Relaxed structures: P4/mmm NbIr(101) on Pm-3m BaZrO3(100)

6 cells of NbIr(101) on 5 of BaZrO3(100), with [010] along [011]; the film is strained by +4.0% and +3.0% in the plane and −3.4% along its normal. The learned potential PET-MAD placed the film on the substrate, for up to three pairs of terminations. DFT then relaxed up to 6 Å on each side of the interface, with the rest of the substrate held and the rest of the film rigid, and the same atoms of each slab alone.

The interface (25 Ba, 36 Ir, 36 Nb, 75 O and 25 Zr atoms), relaxed in r2SCAN+rVV10:
197
Lattice="4.1947 4.1947 0 -12.5841 8.3894 0 0 0 46.08" pbc="T T F"
O -2.106 2.092 6.767
O 2.089 2.092 6.767
O -6.301 6.287 6.767
O -2.106 6.287 6.767
O -6.301 10.481 6.767
Ba -4.188 4.197 6.918
Ba 0.007 4.197 6.918
Ba -12.577 8.392 6.918
Ba -8.383 8.392 6.918
Ba -4.188 8.392 6.918
Zr -2.097 2.097 8.809
O -0.001 2.091 8.835
Zr 2.098 2.097 8.809
O -2.099 4.192 8.835
O 2.095 4.192 8.835
O -8.391 6.285 8.835
Zr -6.291 6.291 8.809
O -4.196 6.285 8.835
Zr -2.097 6.291 8.809
O -0.001 6.285 8.835
O -10.489 8.387 8.835
O -6.294 8.387 8.835
O -2.1 8.387 8.835
O -8.391 10.48 8.835
Zr -6.291 10.486 8.809
Ba 0 -0.001 10.982
O -2.098 2.096 10.96
O 2.097 2.096 10.96
Ba -4.194 4.194 10.982
Ba 0 4.194 10.982
O -6.293 6.29 10.96
O -2.098 6.29 10.96
Ba -8.389 8.389 10.982
Ba -4.194 8.389 10.982
O -6.293 10.485 10.96
Zr -2.097 2.097 13.049
O 0 2.097 13.049
Zr 2.097 2.097 13.049
O -6.292 4.195 13.049
O -2.097 4.195 13.049
O 2.097 4.195 13.049
O -8.389 6.292 13.049
Zr -6.292 6.292 13.049
O -4.195 6.292 13.049
Zr -2.097 6.292 13.049
O 0 6.292 13.049
O -10.487 8.389 13.049
O -6.292 8.389 13.049
O -8.389 10.487 13.049
Zr -6.292 10.487 13.049
Ba 0 0 15.146
O -2.097 2.097 15.146
O 2.097 2.097 15.146
Ba -4.195 4.195 15.146
Ba 0 4.195 15.146
O -6.292 6.292 15.146
O -2.097 6.292 15.146
Ba -8.389 8.389 15.146
Ba -4.195 8.389 15.146
O -6.292 10.487 15.146
Zr -2.097 2.097 17.244
O 0 2.097 17.244
Zr 2.097 2.097 17.244
O -6.292 4.195 17.244
O -2.097 4.195 17.244
O 2.097 4.195 17.244
O -8.389 6.292 17.244
Zr -6.292 6.292 17.244
O -4.195 6.292 17.244
Zr -2.097 6.292 17.244
O 0 6.292 17.244
O -10.487 8.389 17.244
O -6.292 8.389 17.244
O -8.389 10.487 17.244
Zr -6.292 10.487 17.244
Ba 0 0 19.341
O -2.097 2.097 19.341
O 2.097 2.097 19.341
Ba -4.195 4.195 19.341
Ba 0 4.195 19.341
O -6.292 6.292 19.341
O -2.097 6.292 19.341
Ba -8.389 8.389 19.341
Ba -4.195 8.389 19.341
O -6.292 10.487 19.341
O 0 2.096 21.308
O 2.098 4.194 21.309
Zr -2.092 2.091 21.441
Zr 2.092 2.101 21.44
O -6.293 4.213 21.394
O -8.37 6.289 21.395
Zr -6.291 6.291 21.429
O -4.214 6.293 21.393
Zr -2.113 6.307 21.426
O -6.29 8.37 21.394
Zr -6.277 10.47 21.426
O -2.111 4.206 21.505
O -0.012 6.304 21.505
O -10.474 8.377 21.505
O -8.378 10.473 21.505
Ba -0.062 0.06 23.433
Ba 0.061 4.132 23.43
O -1.88 1.878 23.512
O 1.876 2.315 23.513
Ba -4.267 4.265 23.502
O -2.342 6.534 23.5
Ba -8.314 8.311 23.502
O -6.051 10.243 23.5
Ba -4.193 8.39 23.639
O -6.293 6.289 23.695
O -2.057 4.155 25.029
O 0.036 6.249 25.028
O -10.522 8.422 25.029
O -8.425 10.519 25.028
Zr -1.928 6.119 25.442
Zr -6.46 10.65 25.444
Zr -2.217 2.213 25.603
Zr -10.368 10.364 25.593
O -4.085 6.119 25.923
Zr -6.284 6.293 25.887
O -8.501 6.457 25.922
O -1.925 8.273 25.926
O -6.457 8.495 25.918
O 0 2.089 25.951
O 2.1 4.19 25.95
Nb -8.982 6.885 27.947
Nb -1.485 7.786 27.947
Nb 0.009 2.082 27.96
Nb 2.107 4.182 27.959
Nb -3.592 5.673 27.952
Nb -6.891 8.981 27.952
Ir -2.854 2.847 28.244
Ir -9.703 9.698 28.248
Ir -0.669 4.858 28.28
Ir -7.667 11.855 28.287
Ir -6.294 6.286 28.457
Ir -4.177 8.365 28.466
Ir -1.119 1.113 30.266
Ir 1.011 3.176 30.272
Ir -4.598 4.593 30.268
Ir -2.492 6.68 30.253
Ir -8.071 8.064 30.279
Ir -5.995 10.184 30.257
Nb -1.773 3.889 30.412
Nb 0.302 5.963 30.412
Nb -10.846 8.733 30.412
Nb -8.737 10.84 30.412
Nb -7.378 5.248 30.553
Nb -5.255 7.376 30.552
Nb 0.456 1.631 32.611
Ir -2.339 2.332 32.611
Nb 2.553 3.728 32.611
Ir -0.242 4.429 32.611
Nb -3.04 5.127 32.611
Ir -5.835 5.827 32.611
Nb -8.633 6.525 32.611
Nb -0.943 7.224 32.611
Ir -3.738 7.925 32.611
Nb -6.536 8.622 32.611
Ir -9.331 9.323 32.611
Ir -7.233 11.42 32.611
Ir -0.08 0.072 34.828
Ir 2.017 2.17 34.828
Nb -0.781 2.867 34.827
Ir -3.576 3.568 34.828
Nb -6.374 4.265 34.827
Nb 1.317 4.964 34.827
Ir -1.478 5.665 34.828
Nb -4.276 6.363 34.827
Ir -7.071 7.064 34.828
Nb -9.869 7.761 34.827
Ir -4.974 9.161 34.828
Nb -7.772 9.858 34.827
Nb -2.016 4.1 36.988
Nb -7.609 5.499 36.988
Nb 0.081 6.198 36.988
Nb -5.512 7.596 36.988
Nb -11.105 8.994 36.988
Nb -9.007 11.092 36.988
Ir -1.274 1.268 37.181
Ir 0.823 3.366 37.181
Ir -4.77 4.764 37.181
Ir -2.673 6.861 37.181
Ir -8.266 8.26 37.181
Ir -6.168 10.357 37.181
Ir -3.117 3.109 39.168
Ir -1.02 5.206 39.168
Ir -6.612 6.604 39.168
Ir -4.515 8.702 39.168
Ir -10.108 10.1 39.168
Ir -8.011 12.197 39.168
Nb -0.333 2.425 39.316
Nb 1.765 4.523 39.316
Nb -3.828 5.921 39.316
Nb -9.421 7.319 39.316
Nb -1.731 8.018 39.316
Nb -7.324 9.416 39.316

The strained slab of P4/mmm NbIr(101) alone (36 Ir and 36 Nb atoms), relaxed in r2SCAN+rVV10:
72
Lattice="4.1947 4.1947 0 -12.5841 8.3894 0 0 0 25.6" pbc="T T F"
Nb 0.055 2.016 7.156
Nb 2.152 4.114 7.156
Nb -3.441 5.511 7.156
Nb -9.034 6.91 7.156
Nb -1.343 7.609 7.156
Nb -6.936 9.007 7.156
Ir -2.72 2.691 7.385
Ir -0.622 4.789 7.385
Ir -6.215 6.187 7.385
Ir -4.118 8.284 7.385
Ir -9.711 9.683 7.385
Ir -7.614 11.78 7.385
Ir -1.109 1.081 9.352
Ir 0.988 3.179 9.352
Ir -4.605 4.577 9.352
Ir -2.508 6.675 9.352
Ir -8.101 8.073 9.352
Ir -6.003 10.17 9.352
Nb -1.788 3.86 9.511
Nb -7.381 5.258 9.511
Nb 0.31 5.957 9.511
Nb -5.283 7.355 9.511
Nb -10.876 8.754 9.511
Nb -8.779 10.851 9.511
Nb 0.464 1.602 11.688
Ir -2.332 2.303 11.689
Nb 2.561 3.699 11.688
Ir -0.234 4.4 11.689
Nb -3.032 5.097 11.688
Ir -5.827 5.798 11.689
Nb -8.625 6.495 11.688
Nb -0.935 7.195 11.688
Ir -3.73 7.896 11.689
Nb -6.528 8.593 11.688
Ir -9.323 9.294 11.689
Ir -7.225 11.391 11.689
Ir 2.025 2.14 13.905
Nb -0.773 2.838 13.904
Ir -3.568 3.539 13.905
Ir 4.123 4.238 13.905
Nb 1.325 4.935 13.904
Ir -1.47 5.636 13.905
Nb -4.268 6.333 13.904
Ir -7.063 7.034 13.905
Nb -9.861 7.732 13.904
Nb -2.171 8.431 13.904
Ir -4.966 9.132 13.905
Nb -7.764 9.829 13.904
Nb -2.008 4.071 16.065
Nb -7.601 5.469 16.065
Nb 0.089 6.168 16.065
Nb -5.504 7.567 16.065
Nb -11.097 8.965 16.065
Nb -8.999 11.062 16.065
Ir -1.266 1.239 16.259
Ir 0.831 3.337 16.259
Ir -4.762 4.735 16.259
Ir -2.665 6.832 16.259
Ir -8.258 8.23 16.259
Ir -6.16 10.328 16.259
Ir -3.109 3.08 18.245
Ir -1.012 5.177 18.245
Ir -6.604 6.575 18.245
Ir -4.507 8.672 18.245
Ir -10.1 10.071 18.245
Ir -8.003 12.168 18.245
Nb -0.325 2.396 18.393
Nb 1.773 4.493 18.393
Nb -3.82 5.891 18.393
Nb -9.413 7.29 18.393
Nb -1.723 7.989 18.393
Nb -7.316 9.387 18.393

The interface (25 Ba, 36 Ir, 36 Nb, 75 O and 25 Zr atoms), relaxed in r2SCAN+rVV10:
197
Lattice="4.1947 4.1947 0 -12.5841 8.3894 0 0 0 46.08" pbc="T T F"
Zr -2.099 2.093 6.745
O 0.002 2.095 6.717
O -6.289 4.192 6.718
O -2.094 4.192 6.718
O 2.101 4.192 6.718
O -8.387 6.289 6.717
Zr -6.294 6.288 6.745
O -4.192 6.289 6.717
Zr -2.099 6.288 6.745
O 0.002 6.289 6.717
O -10.483 8.387 6.718
O -6.289 8.387 6.718
Zr -10.489 10.483 6.745
O -8.387 10.484 6.717
Zr -6.294 10.483 6.745
O -2.095 2.096 8.728
Ba -4.197 4.192 8.652
Ba -0.002 4.192 8.652
Ba 4.193 4.192 8.652
O -6.29 6.29 8.728
O -2.095 6.291 8.728
Ba -8.391 8.387 8.652
Ba -4.197 8.387 8.652
O -10.485 10.485 8.728
O -6.29 10.485 8.728
Zr -2.1 2.096 10.847
O 0.001 2.095 10.838
Zr 2.095 2.096 10.847
O -6.289 4.194 10.84
O -2.094 4.194 10.84
O 2.1 4.194 10.84
O -8.388 6.289 10.838
Zr -6.294 6.291 10.847
O -4.193 6.289 10.838
Zr -2.1 6.291 10.847
O 0.001 6.289 10.838
O -10.484 8.388 10.84
O -6.289 8.388 10.84
O -8.388 10.484 10.838
Zr -6.294 10.486 10.847
Ba 0 0 12.923
O -2.097 2.097 12.923
O 2.097 2.097 12.923
Ba -4.195 4.195 12.923
Ba 0 4.195 12.923
O -6.292 6.292 12.923
O -2.097 6.292 12.923
Ba -8.389 8.389 12.923
Ba -4.195 8.389 12.923
O -6.292 10.487 12.923
Zr -2.097 2.097 15.02
O 0 2.097 15.02
Zr 2.097 2.097 15.02
O -6.292 4.195 15.02
O -2.097 4.195 15.02
O 2.097 4.195 15.02
O -8.389 6.292 15.02
Zr -6.292 6.292 15.02
O -4.195 6.292 15.02
Zr -2.097 6.292 15.02
O 0 6.292 15.02
O -10.487 8.389 15.02
O -6.292 8.389 15.02
O -8.389 10.487 15.02
Zr -6.292 10.487 15.02
Ba 0 0 17.117
O -2.097 2.097 17.117
O 2.097 2.097 17.117
Ba -4.195 4.195 17.117
Ba 0 4.195 17.117
O -6.292 6.292 17.117
O -2.097 6.292 17.117
Ba -8.389 8.389 17.117
Ba -4.195 8.389 17.117
O -6.292 10.487 17.117
Zr -2.097 2.097 19.215
O 0 2.097 19.215
Zr 2.097 2.097 19.215
O -6.292 4.195 19.215
O -2.097 4.195 19.215
O 2.097 4.195 19.215
O -8.389 6.292 19.215
Zr -6.292 6.292 19.215
O -4.195 6.292 19.215
Zr -2.097 6.292 19.215
O 0 6.292 19.215
O -10.487 8.389 19.215
O -6.292 8.389 19.215
O -8.389 10.487 19.215
Zr -6.292 10.487 19.215
O -6.279 10.473 21.224
Ba -0.012 0.012 21.294
O -2.041 2.041 21.348
O 2.012 2.182 21.331
Ba -4.182 4.182 21.321
Ba 0.002 4.193 21.321
O -6.198 6.198 21.334
O -2.144 6.339 21.349
Ba -8.388 8.388 21.268
Ba -4.175 8.37 21.293
O -10.488 8.405 23.241
O -8.405 10.488 23.241
O -2.09 4.186 23.273
O -8.352 6.269 23.262
O 0.009 6.285 23.273
O -6.269 8.353 23.262
Zr -6.285 10.48 23.328
Zr -6.291 6.292 23.4
Zr -10.462 10.462 23.411
Zr -2.128 2.127 23.464
Zr -2.048 6.242 23.47
O -0.003 2.072 23.577
O 2.12 4.197 23.577
O -4.175 6.299 23.58
O -2.103 8.37 23.581
Ba -8.374 8.374 25.273
O -6.29 10.483 25.262
Ba -4.332 8.528 25.358
Ba -8.242 12.437 25.358
Ba 0.204 3.989 25.515
Ba -4.361 4.363 25.512
O -2.43 2.43 25.62
O -1.735 5.93 25.615
O -6.468 6.47 25.637
O -10.266 10.265 25.609
Nb -2.45 2.445 27.627
Nb -1.688 5.886 27.627
Nb -6.597 6.6 27.699
Nb -10.098 10.097 27.718
Ir -0.057 2.121 28.33
Ir 2.071 4.253 28.332
Ir -9.345 7.314 28.271
Ir -7.312 9.342 28.269
Ir -4.056 6.156 28.382
Ir -1.962 8.251 28.383
Nb -7.854 12.044 28.436
Nb -4.61 8.808 28.45
Ir -2.038 4.129 29.85
Ir 0.065 6.231 29.858
Ir -7.619 5.685 30.394
Ir -5.678 7.621 30.396
Nb -8.398 8.4 30.438
Ir -11.12 9.156 30.391
Ir -9.16 11.119 30.393
Nb 0.641 3.554 30.466
Nb -4.667 4.67 30.515
Nb -6.237 10.433 30.521
Nb -1.38 1.383 30.551
Nb -2.667 6.862 30.563
Ir 0.159 1.937 32.66
Nb -2.639 2.634 32.659
Ir 2.256 4.034 32.66
Nb -0.542 4.731 32.659
Ir -3.337 5.432 32.66
Nb -6.135 6.13 32.659
Ir -8.93 6.83 32.66
Ir -1.239 7.53 32.66
Nb -4.037 8.227 32.659
Ir -6.832 8.928 32.66
Nb -9.63 9.625 32.659
Nb -7.533 11.723 32.659
Nb -0.38 0.375 34.875
Nb 1.718 2.472 34.875
Ir -1.077 3.173 34.876
Nb -3.875 3.87 34.875
Ir -6.67 4.571 34.876
Ir 1.02 5.27 34.876
Nb -1.778 5.968 34.875
Ir -4.573 6.668 34.876
Nb -7.371 7.366 34.875
Ir -10.166 8.067 34.876
Nb -5.273 9.463 34.875
Ir -8.069 10.164 34.876
Nb -1.615 1.608 37.036
Nb 0.482 3.705 37.036
Nb -5.111 5.104 37.036
Nb -3.013 7.201 37.036
Nb -8.606 8.599 37.036
Nb -6.509 10.697 37.036
Ir -2.272 4.369 37.23
Ir -7.865 5.767 37.23
Ir -0.175 6.466 37.23
Ir -5.767 7.864 37.23
Ir -11.36 9.263 37.23
Ir -9.263 11.36 37.23
Ir -0.619 2.714 39.216
Ir 1.479 4.811 39.216
Ir -4.114 6.209 39.216
Ir -9.707 7.607 39.216
Ir -2.017 8.307 39.216
Ir -7.61 9.705 39.216
Nb -3.427 3.428 39.364
Nb -1.33 5.526 39.364
Nb -6.923 6.924 39.364
Nb -4.826 9.021 39.364
Nb -10.419 10.419 39.364
Nb -8.321 12.517 39.364
